Relaxed point defects in In3GeCdN5 (P21)

Each is one defect in a periodic cell, named by the atoms that it adds and removes. Nearby atoms may have rearranged, and its site needn't be the most stable one. Unless it was free, the lattice is the bulk crystal's, which may come from another functional.

One interstitial In atom (Cd8Ge8In25N40, charge +1), loosely relaxed in r2SCAN:
81
Lattice="7.0125 -5.6111 -0.0002 7.0125 5.6111 -0.0002 -1.7525 0 14.8222" pbc="T T T"
In 7.035 -2.87 0.993
N 3.698 -0.737 0.981
N 6.794 -0.736 0.966
N 10.732 -0.678 1.047
In 10.468 2.741 0.985
In 3.463 2.793 0.982
In 7.024 2.792 0.983
N 6.763 4.932 1.04
N 5.244 1.764 1.571
N 5.244 -3.737 1.741
Ge 5.25 -0.109 1.775
Cd 1.76 -0.03 1.89
Cd 8.722 -0.024 1.893
Ge 12.257 0.01 1.902
N 8.767 -3.379 2.168
N 8.738 2.24 2.165
N 5.254 -0.472 3.66
Cd 5.26 2.1 3.68
Cd 5.245 -2.793 3.793
N 12.252 -0.212 3.796
Ge 8.797 -2.773 3.943
Ge 8.713 2.843 3.941
N 1.699 -0.908 3.961
N 8.776 -0.914 3.959
In 10.3 0.277 4.746
N 7.202 -3.262 4.831
In 3.456 -0.113 4.835
In 0.178 0.261 4.782
N 7.28 2.04 4.848
N 10.304 2.362 4.841
In 7.037 -0.131 4.875
N 3.228 2.064 4.862
In 5.228 3.985 5.434
N 10.592 -0.665 6.766
N 6.918 4.948 6.846
In 3.487 -2.764 6.944
In 7.007 -2.775 6.925
N 3.503 -0.625 6.894
N 6.999 -0.63 6.968
In 3.391 2.644 6.995
In 7.1 2.651 6.957
N 5.258 -3.438 7.931
In 8.836 -0.045 7.946
N 8.668 -3.51 8.021
In 1.715 -0.056 7.961
In 5.224 -0.021 8.015
In 12.236 0.043 8.042
N 5.269 2.125 7.971
N 8.802 2.109 8.013
In 5.229 -2.842 10.025
N 1.942 -0.706 9.999
N 5.043 -0.701 10.034
N 8.979 -0.7 9.986
In 5.237 2.757 10.029
N 5.046 4.914 10.026
In 8.765 -2.85 10.059
In 8.789 2.752 10.06
N 3.515 -3.795 10.837
N 3.496 1.822 10.82
Ge 3.487 -0.041 10.866
Ge 10.51 -0.045 10.883
Cd -0.003 -0.061 10.981
Cd 7.018 -0.059 10.96
N 6.989 -3.397 11.119
N 7.006 2.215 11.12
N 3.484 -0.607 12.651
N 10.5 -0.625 12.662
Cd 3.501 -2.866 12.896
Ge 6.993 -2.855 12.919
Cd 3.497 2.726 12.889
Ge 7.004 2.754 12.921
N 7.012 -0.988 13.038
N -0.021 -0.99 13.052
N 5.475 -3.528 13.789
In 8.773 -0.055 13.797
In 12.235 -0.056 13.79
In 1.747 -0.044 13.772
In 5.241 -0.047 13.753
N 1.506 2.101 13.787
N 5.482 2.096 13.789
N 8.53 2.085 13.781

One interstitial In atom (Cd8Ge8In25N40, charge +2, atomic moments summing to 0.8 μB), loosely relaxed in r2SCAN:
81
Lattice="7.0125 -5.6111 -0.0002 7.0125 5.6111 -0.0002 -1.7525 0 14.8222" pbc="T T T"
In 7.037 -2.894 1.026
N 3.697 -0.759 0.979
N 6.801 -0.758 0.969
In 10.477 2.717 1.005
In 3.458 2.793 0.955
In 7.041 2.793 0.956
N 6.773 4.931 1.047
N 10.733 -0.679 1.05
N 5.249 1.755 1.499
N 5.246 -3.762 1.809
Ge 5.252 -0.116 1.752
Cd 1.769 -0.019 1.878
Cd 8.721 -0.017 1.88
Ge 12.262 -0.021 1.915
N 8.795 -3.367 2.199
N 8.724 2.247 2.19
Cd 5.253 2.132 3.579
N 5.253 -0.432 3.656
Cd 5.245 -2.754 3.817
N 12.257 -0.325 3.824
Ge 8.694 2.893 3.945
Ge 8.819 -2.718 3.952
N 1.703 -0.859 3.964
N 8.771 -0.86 3.967
N 7.235 -3.251 4.84
In 3.461 -0.058 4.821
In 0.143 0.262 4.783
In 10.341 0.275 4.751
In 7.029 -0.068 4.862
N 3.32 2.18 4.885
N 7.18 2.163 4.859
N 10.271 2.37 4.852
In 5.228 3.885 5.5
N 10.623 -0.721 6.75
N 6.881 4.894 6.815
In 3.496 -2.722 6.941
In 6.984 -2.731 6.92
N 3.486 -0.572 6.884
N 7.011 -0.576 6.955
In 7.171 2.629 7.013
In 3.312 2.63 7.059
N 5.252 -3.434 7.912
N 5.26 2.182 7.899
N 8.591 -3.536 8.049
In 1.68 -0.075 7.961
In 8.862 -0.068 7.954
In 5.222 0.015 7.998
In 12.234 0.051 8.041
N 8.865 2.08 8.039
In 5.227 -2.844 10.016
N 1.935 -0.721 9.99
N 5.048 -0.698 10.002
N 8.987 -0.721 9.985
In 5.24 2.764 10.014
N 5.052 4.912 10.016
In 8.747 -2.868 10.094
In 8.804 2.739 10.091
Ge 3.491 -0.052 10.848
N 3.506 1.811 10.788
N 3.529 -3.806 10.851
Ge 10.517 -0.056 10.885
Cd -0.006 -0.071 10.988
Cd 7.019 -0.073 10.958
N 6.966 -3.414 11.128
N 7.003 2.2 11.108
N 3.485 -0.62 12.633
N 10.503 -0.646 12.66
Cd 3.506 -2.877 12.908
Ge 6.981 -2.867 12.927
Cd 3.501 2.703 12.872
Ge 7.004 2.739 12.917
N -0.025 -1.006 13.05
N 7.011 -1 13.032
N 5.471 -3.538 13.817
In 1.747 -0.064 13.763
In 5.237 -0.067 13.752
In 8.773 -0.068 13.788
In 12.234 -0.066 13.788
N 1.505 2.083 13.77
N 5.482 2.076 13.775
N 8.531 2.073 13.79

N in place of one Cd atom (Cd7Ge8In24N41, charge +1), loosely relaxed in r2SCAN:
80
Lattice="7.0125 -5.6111 -0.0002 7.0125 5.6111 -0.0002 -1.7525 0 14.8222" pbc="T T T"
In 7.015 -2.837 1.026
N 6.766 -0.688 1.005
N 10.736 -0.675 0.971
In 10.49 2.725 1.027
In 3.484 2.793 1.031
In 7.012 2.751 1.044
N 6.778 4.899 1.028
N 3.712 -0.734 1.095
N 5.255 -3.782 1.783
N 5.237 1.828 1.788
Cd 8.761 -0.06 1.903
Ge 5.255 -0.04 1.91
Ge 12.259 -0.04 1.875
Cd 1.719 -0.057 1.964
N 8.759 -3.402 2.167
N 8.752 2.205 2.188
N 5.268 -0.566 3.728
N 12.265 -0.574 3.692
Cd 5.247 -2.847 3.846
Cd 5.242 2.762 3.858
Ge 8.76 -2.834 3.954
N 1.731 -0.963 4.034
N 8.767 -0.968 3.98
Ge 8.757 2.784 3.972
N 7.206 -3.483 4.815
In -0.008 -0.026 4.822
In 3.475 -0.029 4.783
In 7.058 -0.024 4.789
In 10.499 -0.017 4.772
N 3.285 2.123 4.846
N 7.204 2.13 4.833
N 10.307 2.14 4.841
In 7.05 -2.824 6.849
N 10.532 -0.647 6.811
In 3.467 -2.826 6.893
N 3.522 -0.671 6.872
N 7.049 -0.669 6.882
N 0.003 -0.639 6.912
In 3.438 2.829 6.884
In 7.06 2.827 6.865
In 5.284 0.093 7.67
N 5.279 -3.457 7.882
In 1.78 0.017 7.926
In 8.807 0.008 7.932
In 12.241 -0.045 7.896
N 5.26 2.185 7.896
N 8.734 -3.459 7.991
N 8.744 2.155 7.97
N 2.014 -0.739 9.947
N 9.05 -0.663 9.921
In 5.337 -3.209 9.98
In 8.736 -2.73 10.013
In 8.742 2.665 10.035
In 5.242 2.799 9.976
N 5.082 4.982 9.969
N 5.692 -0.621 10.102
N 6.559 -0.189 10.714
N 3.517 -3.762 10.831
Ge 10.511 -0.042 10.842
N 3.486 1.88 10.811
Cd -0.001 -0.191 11.028
N 7.059 -3.478 11.142
Ge 3.136 0.128 11.066
N 6.962 2.442 11.112
N 10.507 -0.59 12.631
N 3.457 -0.593 12.697
Cd 3.485 -2.881 12.905
Ge 6.991 -2.864 12.949
Cd 3.497 2.788 12.931
Ge 6.986 2.78 12.935
N -0.012 -0.961 13.128
N 6.965 -1.029 13.056
In 8.71 -0.048 13.697
N 5.454 -3.517 13.806
In 5.269 -0.027 13.773
In 12.218 -0.043 13.819
N 1.524 2.099 13.809
N 5.46 2.114 13.81
N 8.517 2.105 13.791
In 1.714 -0.036 13.928

N in place of one Cd atom (Cd7Ge8In24N41, charge +3), loosely relaxed in r2SCAN:
80
Lattice="7.0125 -5.6111 -0.0002 7.0125 5.6111 -0.0002 -1.7525 0 14.8222" pbc="T T T"
N 6.837 -0.682 0.889
In 7.052 -2.823 1.036
N 3.737 -0.666 0.985
In 3.493 2.732 1.028
N 6.819 4.922 1.02
In 3.528 -2.804 1.138
N 10.745 -0.731 1.07
In 7.048 2.774 1.062
N 5.279 1.839 1.741
N 5.3 -3.782 1.774
Ge 5.3 -0.024 1.821
Ge 12.304 -0.035 1.918
Cd 1.774 -0.045 1.982
Cd 8.755 -0.043 1.96
N 8.771 -3.401 2.162
N 8.777 2.211 2.186
N 5.268 -0.574 3.631
N 12.268 -0.572 3.72
Cd 5.25 2.755 3.84
Cd 5.261 -2.852 3.87
Ge 8.752 -2.824 3.953
N 1.726 -0.969 4.02
N 8.739 -0.96 4.011
Ge 8.752 2.778 3.98
N 7.214 -3.489 4.822
In 0.008 -0.027 4.849
In 3.491 -0.034 4.766
In 6.994 -0.033 4.808
In 10.478 -0.023 4.801
N 3.291 2.125 4.796
N 7.198 2.121 4.823
N 10.308 2.13 4.835
N 3.461 -0.635 6.821
In 3.403 2.798 6.815
In 7.001 2.842 6.835
In 3.45 -2.78 6.867
In 6.991 -2.833 6.857
N 6.918 -0.681 6.895
N 10.445 -0.663 6.893
N 6.947 4.988 6.947
In 8.666 0.04 7.82
N 5.23 2.132 7.796
N 5.224 -3.443 7.9
In 1.744 0.013 7.929
In 5.182 -0.032 7.938
In 12.176 0.037 7.914
N 8.717 -3.403 8.014
N 8.7 2.147 7.951
In 4.896 2.757 9.749
In 5.207 -2.72 9.941
In 8.636 -2.791 10.043
N 1.85 -0.746 9.986
N 11.861 -0.738 9.952
N 4.956 -0.632 9.95
In 8.824 2.702 9.971
N 8.596 -0.471 10.508
Ge 3.445 -0.058 10.81
N 3.375 1.843 10.828
N 3.546 -3.734 10.851
Cd -0.111 -0.149 10.871
Ge 10.538 0.057 11.005
N 6.914 -3.47 11.054
N 7.449 1.406 11.337
N 7.72 0.121 11.436
N 7.282 -0.617 12.514
N 3.526 -0.575 12.61
N 10.623 -0.563 12.738
Ge 7.074 -2.94 12.803
Cd 3.574 -2.806 12.899
N 0.058 -1.091 12.932
Cd 3.566 2.778 12.867
Ge 7.106 2.653 13.091
In 5.29 -0.01 13.655
N 1.564 2.154 13.741
N 5.576 -3.419 13.776
In 1.802 -0.065 13.759
N 5.514 2.102 13.811
In 5.378 5.569 13.831
In 8.969 0.016 13.936
N 8.664 2.126 13.904

N in place of one Cd atom (Cd7Ge8In24N41, charge -1), loosely relaxed in r2SCAN:
80
Lattice="7.0125 -5.6111 -0.0002 7.0125 5.6111 -0.0002 -1.7525 0 14.8222" pbc="T T T"
N 6.751 -0.65 0.95
In 3.491 -2.889 1.017
In 7.031 -2.792 0.973
N 10.779 -0.656 0.984
In 7.019 2.731 1.022
In 3.48 2.813 0.98
N 6.8 4.888 1.029
N 3.709 -0.736 1.085
N 5.287 -3.767 1.77
N 5.227 1.844 1.777
Cd 8.754 -0.08 1.856
Ge 5.257 -0.031 1.884
Ge 12.293 -0.028 1.882
Cd 1.736 -0.04 1.956
N 8.763 -3.382 2.143
N 8.762 2.197 2.172
N 5.278 -0.562 3.708
N 12.288 -0.563 3.699
Cd 5.265 -2.844 3.837
Cd 5.246 2.766 3.846
Ge 8.77 -2.829 3.938
N 1.752 -0.963 4.023
N 8.768 -0.96 3.959
Ge 8.766 2.781 3.958
N 7.223 -3.492 4.8
In 0.016 -0.04 4.842
In 3.502 -0.031 4.805
In 7.053 -0.024 4.804
In 10.504 -0.03 4.776
N 3.292 2.126 4.836
N 7.211 2.134 4.821
N 10.316 2.131 4.822
In 7.07 -2.82 6.838
N 10.559 -0.683 6.808
In 3.475 -2.813 6.877
N 3.552 -0.658 6.872
N 7.056 -0.666 6.877
In 3.473 2.781 6.904
In 7.037 2.779 6.878
N 7.017 4.938 6.916
N 5.289 -3.484 7.829
In 5.311 -0.067 7.922
In 1.789 -0.002 7.934
In 8.824 -0.009 7.926
In 12.253 -0.04 7.918
N 5.27 2.095 7.916
N 8.758 2.142 7.949
N 8.739 -3.467 7.993
In 5.327 -2.934 9.905
N 9.087 -0.643 9.912
In 8.737 -2.706 10.028
N 1.976 -0.731 9.955
In 8.753 2.674 10.02
In 5.228 2.776 9.991
N 5.122 4.959 9.973
N 5.122 -0.465 10.338
N 3.57 -3.736 10.777
Ge 10.555 -0.017 10.806
N 3.448 1.89 10.81
Cd 0.028 -0.097 10.991
Ge 3.302 0.056 10.968
N 7.012 -3.391 11.126
N 6.03 -0.107 11.085
N 6.976 2.382 11.093
N 10.527 -0.59 12.602
N 3.432 -0.606 12.691
Cd 3.514 -2.875 12.858
Cd 3.489 2.765 12.892
Ge 7 2.779 12.899
Ge 7.006 -2.889 12.966
N -0.003 -0.965 13.082
N 7.03 -1.135 13.421
In 5.292 -0.018 13.62
In 8.76 -0.039 13.692
N 5.454 -3.566 13.793
In 12.234 -0.079 13.804
N 1.542 2.041 13.796
N 5.475 2.126 13.788
N 8.535 2.11 13.775
In 1.746 -0.079 13.884

N in place of one Cd atom (Cd7Ge8In24N41, charge +2, atomic moments summing to 0.7 μB), loosely relaxed in r2SCAN:
80
Lattice="7.0125 -5.6111 -0.0002 7.0125 5.6111 -0.0002 -1.7525 0 14.8222" pbc="T T T"
N 6.835 -0.667 0.893
In 7.061 -2.812 1.026
N 10.746 -0.706 1.049
N 3.739 -0.649 0.98
In 3.494 2.755 1.02
In 7.051 2.783 1.039
N 6.816 4.939 1.01
In 3.53 -2.796 1.101
N 5.279 1.853 1.742
N 5.303 -3.766 1.767
Ge 5.3 -0.013 1.828
Ge 12.296 -0.022 1.911
Cd 1.769 -0.038 1.979
Cd 8.762 -0.032 1.963
N 8.779 -3.388 2.168
N 8.782 2.227 2.177
N 5.276 -0.57 3.642
N 12.261 -0.565 3.719
Cd 5.253 2.759 3.846
Cd 5.262 -2.854 3.869
Ge 8.764 -2.826 3.967
N 1.73 -0.966 4.017
N 8.744 -0.96 4.012
Ge 8.759 2.78 3.977
N 7.219 -3.492 4.825
In 0.005 -0.033 4.849
In 3.493 -0.031 4.775
In 7.007 -0.035 4.83
In 10.475 -0.033 4.836
N 3.3 2.133 4.832
N 7.206 2.122 4.828
N 10.31 2.125 4.837
N 3.457 -0.66 6.822
In 3.449 -2.811 6.881
In 6.996 -2.84 6.862
N 6.927 -0.686 6.911
N 10.428 -0.66 6.93
In 3.432 2.797 6.879
In 7.004 2.825 6.853
N 6.936 4.975 6.942
N 5.234 -3.474 7.901
In 1.735 -0.009 7.93
In 5.171 -0.04 7.931
In 8.651 0.023 7.922
N 5.249 2.127 7.855
N 8.716 -3.431 8.007
In 12.176 -0.013 7.969
N 8.703 2.139 7.965
In 5.222 -2.724 9.937
N 4.935 -0.634 9.948
In 5.142 2.587 9.916
In 8.692 -2.789 10.028
N 1.84 -0.755 9.984
In 8.818 2.695 9.997
N 4.879 4.783 9.989
N 8.599 -0.445 10.422
N 3.565 -3.761 10.83
Ge 3.419 -0.059 10.811
N 3.404 1.836 10.823
Cd -0.111 -0.113 10.878
N 6.949 -3.442 11.035
Ge 10.536 0.018 10.984
N 7.286 1.512 11.241
N 7.61 0.121 11.328
N 7.244 -0.625 12.527
N 3.505 -0.575 12.614
N 10.609 -0.559 12.736
Ge 7.074 -2.856 12.774
Cd 3.558 -2.816 12.882
N 0.049 -1.082 12.932
Cd 3.572 2.782 12.866
Ge 7.106 2.646 13.023
In 5.285 -0.012 13.642
N 1.554 2.189 13.732
N 5.577 -3.388 13.756
In 1.779 -0.038 13.752
N 5.524 2.102 13.802
In 5.369 5.594 13.811
In 8.918 0.008 13.888
N 8.649 2.127 13.882

N in place of one Ge atom (Cd8Ge7In24N41, charge +1), loosely relaxed in r2SCAN:
80
Lattice="7.0125 -5.6111 -0.0002 7.0125 5.6111 -0.0002 -1.7525 0 14.8222" pbc="T T T"
N 10.754 -0.676 0.931
N 6.766 4.936 0.915
In 3.481 -2.846 1.017
In 7.025 -2.84 1.011
N 3.72 -0.69 1.036
N 6.786 -0.688 1.01
In 3.487 2.774 1.018
In 7.017 2.779 1.015
N 5.255 -3.76 1.766
Ge 12.274 -0.019 1.848
N 5.254 1.846 1.776
Cd 1.718 -0.052 1.94
Ge 5.264 -0.027 1.903
Cd 8.771 -0.047 1.929
N 8.759 -3.388 2.171
N 8.751 2.228 2.174
N 5.271 -0.555 3.725
N 12.276 -0.557 3.67
Cd 5.258 -2.842 3.854
Cd 5.256 2.767 3.86
Ge 8.756 -2.821 3.971
N 1.714 -0.948 4.024
N 8.75 -0.948 4.004
Ge 8.749 2.79 3.976
In 3.477 -0.019 4.8
In 10.502 -0.018 4.795
N 3.293 2.139 4.838
N 10.306 2.145 4.839
N 7.21 -3.472 4.854
In -0.012 -0.022 4.878
In 7.035 -0.025 4.882
N 7.204 2.138 4.858
N 10.549 -0.681 6.841
In 3.481 -2.773 6.883
In 7.049 -2.804 6.904
N 3.532 -0.618 6.868
In 3.483 2.779 6.891
In 7.038 2.807 6.908
N 7.038 -0.639 7.002
N 6.974 4.974 7
N 5.26 -3.459 7.897
N 8.758 -3.435 8.026
In 1.788 0.002 7.974
In 5.244 0.002 7.994
In 8.87 0.012 7.964
In 12.187 0.01 7.993
N 8.77 2.146 7.973
N 5.271 2.18 7.957
In 5.244 -2.95 9.984
N 1.97 -0.774 10.007
N 5.058 -0.776 10.018
In 8.798 2.658 10.03
In 5.179 2.837 10.022
In 8.86 -2.769 10.059
N 9.262 -0.55 10.142
N 11.789 -0.552 10.155
N 10.531 -0.012 10.845
N 10.537 1.483 10.805
N 3.522 1.781 10.823
Ge 3.511 -0.082 10.872
Cd 0.018 -0.038 10.958
Cd 7.019 -0.039 10.954
N 7.049 -3.361 11.09
N 6.971 2.251 11.092
N 10.52 -0.508 12.292
N 3.502 -0.656 12.658
Cd 3.51 -2.917 12.837
Cd 3.51 2.78 12.837
Ge 7.018 -2.833 12.911
Ge 7.002 2.779 12.913
N 0.01 -0.963 13.014
N 7.009 -0.963 13.011
In 8.799 -0.03 13.685
In 12.24 -0.028 13.674
N 5.489 -3.498 13.772
In 1.777 -0.041 13.81
In 5.238 -0.038 13.791
N 1.549 2.129 13.775
N 5.464 2.128 13.778
N 8.537 2.114 13.769

N in place of one Ge atom (Cd8Ge7In24N41, charge -1), loosely relaxed in r2SCAN:
80
Lattice="7.0125 -5.6111 -0.0002 7.0125 5.6111 -0.0002 -1.7525 0 14.8222" pbc="T T T"
N 10.793 -0.636 0.895
In 3.493 -2.842 1.004
In 7.042 -2.793 1.048
N 3.728 -0.682 1.025
N 6.791 -0.645 1.017
In 3.502 2.82 1.004
In 7.023 2.776 1.041
N 6.807 4.931 1.035
N 5.27 -3.74 1.778
N 5.246 1.864 1.791
Ge 5.252 -0.009 1.898
Cd 8.809 -0.036 1.905
Ge 12.282 -0.001 1.875
Cd 1.765 -0.029 1.981
N 8.786 -3.367 2.173
N 8.77 2.234 2.18
N 5.228 -0.553 3.699
N 12.243 -0.542 3.688
Cd 5.238 -2.835 3.871
Cd 5.23 2.785 3.877
Ge 8.755 -2.818 3.975
N 1.702 -0.947 4.042
N 8.742 -0.943 3.978
Ge 8.745 2.793 3.983
N 7.198 -3.487 4.82
In 3.462 -0.019 4.834
In 6.998 -0.019 4.815
In 10.477 -0.022 4.832
N 7.188 2.145 4.84
N 10.296 2.144 4.846
In -0.035 -0.035 4.896
N 3.283 2.143 4.853
N 6.896 -0.681 6.845
In 3.443 -2.796 6.909
In 7.009 -2.837 6.885
N 10.491 -0.691 6.862
N 3.476 -0.644 6.872
In 3.428 2.767 6.932
In 6.998 2.803 6.916
N 6.892 4.964 6.999
N 5.23 -3.467 7.909
In 8.692 -0.058 7.9
N 8.729 2.11 7.946
In 1.726 -0.074 8.006
In 5.203 -0.008 7.969
N 1.686 2.078 7.985
N 5.235 2.172 7.964
In 12.113 0.005 8.053
N 8.71 -0.612 9.897
In 5.32 -2.881 9.985
In 8.758 -2.702 9.993
N 1.974 -0.916 10.012
N 4.983 -0.758 9.983
In 5.156 2.833 10.044
In 8.846 2.428 10.06
N 11.919 -0.509 10.27
Ge 3.46 -0.088 10.842
N 3.434 1.791 10.773
Cd 6.897 -0.036 10.927
Cd 0.117 -0.098 10.969
N 10.795 1.504 10.968
N 7.039 -3.447 11.138
N 6.949 2.269 11.122
N 11.096 0.184 11.172
N 10.74 -0.434 12.374
N 3.53 -0.607 12.657
Cd 3.531 2.814 12.772
Cd 3.558 -2.845 12.89
Ge 7.04 -2.83 12.916
Ge 7.017 2.796 12.924
N 7.034 -0.959 13.031
N 0.052 -0.949 13.071
In 8.858 -0.014 13.598
N 5.528 -3.475 13.839
In 1.817 -0.001 13.807
In 5.274 -0.003 13.781
In 12.35 -0.003 13.84
N 8.563 2.122 13.766
N 1.589 2.162 13.78
N 5.468 2.163 13.802

N in place of one In atom (Cd8Ge8In23N41, charge +2), loosely relaxed in r2SCAN:
80
Lattice="7.0125 -5.6111 -0.0002 7.0125 5.6111 -0.0002 -1.7525 0 14.8222" pbc="T T T"
In 7.038 -2.863 1.03
In 3.481 -2.849 1.038
N 10.716 -0.693 1.048
In 3.499 2.762 1.019
In 7.028 2.772 1.018
N 6.803 4.926 1.023
N 3.735 -0.696 1.056
N 6.793 -0.706 1.053
N 5.259 -3.768 1.793
N 5.265 1.844 1.791
Cd 1.769 -0.042 1.95
Ge 5.267 -0.022 1.913
Ge 12.271 -0.027 1.855
Cd 8.744 -0.045 1.973
N 8.788 -3.37 2.212
N 8.748 2.237 2.211
N 12.277 -0.578 3.67
Cd 5.256 -2.768 3.825
N 5.27 -0.51 3.756
Cd 5.258 2.761 3.845
Ge 8.797 -2.797 3.994
Ge 8.74 2.813 3.989
N 1.739 -0.928 4.095
N 8.779 -0.928 4.127
In -0.012 0.054 4.704
In 10.544 0.058 4.698
N 7.212 -3.438 4.804
N 10.314 2.172 4.817
In 3.497 0.008 4.863
In 7.024 0.005 4.903
N 3.317 2.186 4.914
N 7.202 2.18 4.894
In 3.426 -2.89 6.875
In 7.091 -2.885 6.855
N 3.51 -0.733 6.901
N 11.097 -0.381 6.882
In 3.602 2.909 6.927
In 6.929 2.901 6.896
N 6.474 5.227 6.914
N 7.038 -0.724 6.981
N 12.287 0.238 7.144
N 5.269 -4.053 7.491
N 5.281 2.116 7.946
N 8.827 -3.403 7.951
In 5.249 -0.034 7.993
In 1.825 0.065 7.995
In 8.799 0.058 8.01
N 8.67 2.208 7.957
In 8.822 -2.849 10.047
N 5.053 -0.805 9.987
N 1.938 -0.691 9.981
N 8.985 -0.701 9.976
In 5.242 2.837 10.022
In 8.753 2.775 10.05
N 5.061 4.923 10.041
In 5.245 -2.949 10.134
N 3.541 1.779 10.79
N 10.491 1.8 10.79
Cd -0.048 -0.095 10.945
Ge 3.509 -0.077 10.862
Ge 10.564 -0.086 10.859
Cd 7.004 -0.077 10.982
N 7.053 -3.411 11.119
N 7.001 2.184 11.126
N 3.498 -0.639 12.648
N 10.47 -0.606 12.674
Cd 3.487 -2.903 12.904
Ge 7.016 -2.864 12.948
Cd 3.516 2.732 12.864
Ge 7.005 2.745 12.937
N 6.994 -0.999 13.045
N 0.008 -1 13.056
N 5.482 -3.531 13.801
In 1.765 -0.067 13.805
In 5.231 -0.067 13.81
In 8.753 -0.058 13.812
In 12.249 -0.077 13.772
N 1.538 2.086 13.801
N 5.476 2.081 13.809
N 8.53 2.091 13.821

N in place of one In atom (Cd8Ge8In23N41, charge -2), loosely relaxed in r2SCAN:
80
Lattice="7.0125 -5.6111 -0.0002 7.0125 5.6111 -0.0002 -1.7525 0 14.8222" pbc="T T T"
In 3.481 -2.817 1.031
In 7.037 -2.827 1.038
N 3.73 -0.665 1.042
N 6.79 -0.672 1.038
N 10.719 -0.66 1.03
In 3.498 2.798 1.014
In 7.02 2.799 1.011
N 6.798 4.952 1.008
N 5.256 -3.736 1.784
N 5.26 1.871 1.785
Ge 5.264 0 1.914
Ge 12.272 0 1.859
Cd 1.752 -0.01 1.97
Cd 8.754 -0.012 1.992
N 8.791 -3.344 2.191
N 8.741 2.263 2.179
N 12.283 -0.556 3.646
N 5.271 -0.492 3.738
Cd 5.263 -2.774 3.87
Cd 5.262 2.787 3.873
Ge 8.798 -2.782 3.992
N 1.74 -0.91 4.045
Ge 8.743 2.828 3.978
N 8.789 -0.907 4.073
N 7.228 -3.445 4.779
In -0.025 0.025 4.794
In 10.568 0.031 4.782
N 10.307 2.169 4.781
In 3.489 0.022 4.88
In 7.041 0.013 4.925
N 3.323 2.21 4.907
N 7.206 2.201 4.885
In 3.507 -2.874 6.859
In 7.023 -2.869 6.853
N 3.469 -0.708 6.899
N 11.082 -0.429 6.9
In 6.968 2.896 6.942
N 6.526 5.182 6.932
N 7.079 -0.702 6.975
In 3.576 2.899 6.981
N 12.294 0.137 7.35
N 5.282 -4.082 7.595
N 8.77 -3.445 7.941
N 5.292 2.083 7.941
N 8.741 2.163 7.941
In 5.248 -0.065 7.982
In 1.696 0.009 7.969
In 8.928 -0.004 7.982
In 5.258 -3.111 9.854
In 8.784 -2.873 10.018
N 5.033 -0.854 9.983
N 1.931 -0.717 10.003
N 8.976 -0.714 10.019
In 8.782 2.733 10.022
In 5.243 2.812 9.994
N 5.049 4.893 10.114
N 3.499 -3.825 10.833
Ge 3.512 -0.102 10.841
N 3.531 1.772 10.79
Cd -0.035 -0.093 10.939
Cd 6.971 -0.119 10.916
Ge 10.54 -0.095 10.897
N 7.017 -3.418 11.128
N 7.006 2.177 11.13
N 3.493 -0.61 12.662
N 10.468 -0.614 12.72
Cd 3.503 2.729 12.836
Cd 3.516 -2.871 12.853
Ge 7.001 -2.854 12.922
Ge 7.006 2.755 12.926
N 6.992 -0.982 13.045
N 0 -0.989 13.072
N 5.482 -3.506 13.823
In 1.759 -0.042 13.795
In 5.232 -0.046 13.795
In 8.74 -0.029 13.802
In 12.247 -0.048 13.77
N 1.525 2.109 13.809
N 5.475 2.102 13.808
N 8.536 2.119 13.818

N in place of one In atom (Cd8Ge8In23N41, charge +3, atomic moments summing to 0.7 μB), loosely relaxed in r2SCAN:
80
Lattice="7.0125 -5.6111 -0.0002 7.0125 5.6111 -0.0002 -1.7525 0 14.8222" pbc="T T T"
In 3.479 -2.86 1.036
In 7.036 -2.865 1.031
N 6.791 -0.712 1.045
N 10.718 -0.704 1.046
In 3.492 2.752 1.017
In 7.027 2.758 1.019
N 6.803 4.914 1.026
N 3.728 -0.708 1.05
N 5.258 -3.778 1.789
N 5.259 1.832 1.776
Ge 5.264 -0.031 1.903
Ge 12.271 -0.034 1.855
Cd 8.741 -0.055 1.973
Cd 1.766 -0.05 1.954
N 8.781 -3.38 2.209
N 8.748 2.224 2.206
N 12.274 -0.586 3.673
N 5.267 -0.519 3.744
Cd 5.253 -2.777 3.819
Cd 5.255 2.752 3.823
Ge 8.796 -2.803 3.987
Ge 8.736 2.806 3.981
N 1.733 -0.935 4.095
N 8.78 -0.934 4.125
In -0.013 0.053 4.688
In 10.541 0.054 4.688
N 7.21 -3.446 4.804
In 3.495 0.008 4.84
N 10.312 2.163 4.817
In 7.022 0.006 4.881
N 3.319 2.185 4.903
N 7.195 2.179 4.884
In 7.099 -2.865 6.843
In 3.42 -2.869 6.861
N 3.501 -0.717 6.883
N 11.096 -0.378 6.933
In 3.596 2.886 6.911
In 6.931 2.891 6.881
N 6.484 5.235 6.95
N 7.039 -0.708 6.966
N 12.292 0.247 7.195
N 5.273 -4.039 7.556
N 8.827 -3.388 7.949
N 5.281 2.119 7.938
In 5.242 -0.037 7.963
In 1.817 0.082 7.977
In 8.79 0.082 7.995
N 8.67 2.226 7.952
In 8.822 -2.837 10.037
N 5.053 -0.781 9.97
N 1.95 -0.675 9.963
N 8.987 -0.686 9.957
In 5.261 2.727 10.009
In 8.756 2.797 10.033
In 5.248 -2.922 10.107
N 5.072 4.86 10.246
N 3.484 -3.789 10.777
N 3.534 1.789 10.797
Ge 3.512 -0.072 10.861
Ge 10.468 -0.035 10.908
Cd 7 -0.085 10.981
Cd 0.052 -0.049 10.989
N 7.047 -3.394 11.106
N 7.015 2.189 11.116
N 3.499 -0.636 12.643
N 10.484 -0.61 12.676
Cd 3.495 -2.89 12.913
Ge 7.017 -2.862 12.946
Cd 3.513 2.717 12.885
Ge 7.003 2.74 12.933
N -0.002 -0.998 13.03
N 7.002 -0.996 13.034
N 5.483 -3.526 13.797
In 1.767 -0.071 13.813
In 5.236 -0.069 13.81
In 8.747 -0.058 13.83
In 12.259 -0.067 13.796
N 1.535 2.082 13.795
N 5.479 2.08 13.804
N 8.533 2.091 13.81
